Relaxed structures from a DFT study of the etch step *HfCl2 + HCl(g) → *HfCl2-Cl + H (on 1 O) (HCl splitting its H-Cl bond; once the site has reacted with 2 HCl) on bare monoclinic HfO2(001)

They can include metastable forms and reference structures, such as a clean host or a free molecule. Learned potentials proposed many of the starting structures, and made any amorphous part.

A slab (Cl2H2Hf32O64), relaxed in r2SCAN+rVV10 with the first 24 atoms held:
100
Lattice="10.179 0 0 0 10.3684 0 0 0 25" pbc="T T F"
O 4.043 3.686 6
O 9.132 3.686 6
O 4.043 8.87 6
O 9.132 8.87 6
O 1.29 1.035 6.263
O 6.38 1.035 6.263
O 1.29 6.219 6.263
O 6.38 6.219 6.263
Hf 2.806 4.949 6.895
Hf 7.896 4.949 6.895
Hf 2.806 10.133 6.895
Hf 7.896 10.133 6.895
Hf 0.106 2.399 7.099
Hf 5.196 2.399 7.099
Hf 0.106 7.583 7.099
Hf 5.196 7.583 7.099
O 1.55 3.67 7.667
O 6.64 3.67 7.667
O 1.55 8.854 7.667
O 6.64 8.854 7.667
O 3.633 1.3 7.998
O 8.723 1.3 7.998
O 3.633 6.484 7.998
O 8.723 6.484 7.998
O 3.928 3.97 8.589
O 9.015 3.964 8.588
O 3.929 9.15 8.59
O 9.023 9.154 8.566
O 0.873 1.604 8.994
O 5.96 1.596 8.999
O 0.867 6.784 8.987
O 5.963 6.777 8.988
Hf 2.471 2.81 9.471
Hf 7.552 2.816 9.471
Hf 2.475 7.981 9.467
Hf 7.573 7.981 9.451
Hf 4.746 0.226 9.83
Hf 9.836 0.23 9.811
Hf 4.74 5.422 9.821
Hf 9.839 5.409 9.821
O 1.231 4.161 10.301
O 6.311 4.175 10.306
O 6.313 9.33 10.297
O 1.251 9.371 10.272
O 3.184 1.302 10.745
O 8.278 1.312 10.725
O 3.171 6.46 10.7
O 8.282 6.482 10.716
O 8.712 9.03 11.116
O 3.585 3.831 11.189
O 8.657 3.852 11.186
O 3.621 9.027 11.194
O 0.477 6.185 11.639
O 0.434 0.98 11.683
O 5.529 0.983 11.685
O 5.55 6.208 11.674
Hf 7.125 4.947 12.107
Hf 2.082 4.985 12.089
Hf 2.055 10.112 12.095
Hf 7.158 10.108 12.077
Hf 9.483 7.609 12.434
Hf 4.276 2.347 12.491
Hf 9.383 2.375 12.475
Hf 4.428 7.649 12.532
O 0.948 8.681 12.896
O 5.821 3.628 12.956
O 0.712 3.724 12.953
O 5.998 8.802 13.042
O 7.84 1.233 13.346
O 2.893 6.502 13.329
O 7.964 6.471 13.327
O 2.711 1.255 13.382
O 8.382 9.08 13.701
O 3.112 3.923 13.837
O 8.18 3.884 13.846
O 3.237 9.107 13.886
O 10.177 1.655 14.316
O 0.149 6.789 14.34
O 5.051 1.552 14.369
O 5.306 6.797 14.382
Hf 6.593 2.783 14.817
Hf 1.47 2.912 14.799
Hf 1.828 7.824 14.802
Hf 7.069 7.791 14.808
Hf 8.863 0.279 15.003
Hf 4.097 5.347 14.972
Hf 9.158 5.313 14.956
Hf 3.603 0.39 15.127
O 0.566 9.571 15.354
O 5.467 4.104 15.738
O 0.353 4.169 15.788
O 7.755 1.617 15.936
O 2.71 6.344 15.879
O 7.81 6.305 15.922
O 2.551 1.763 15.996
Cl 5.583 9.499 16.118
O 8.259 9.004 16.205
H 0.854 9.743 16.266
Cl 2.709 9.094 16.996
H 7.923 9.087 17.101
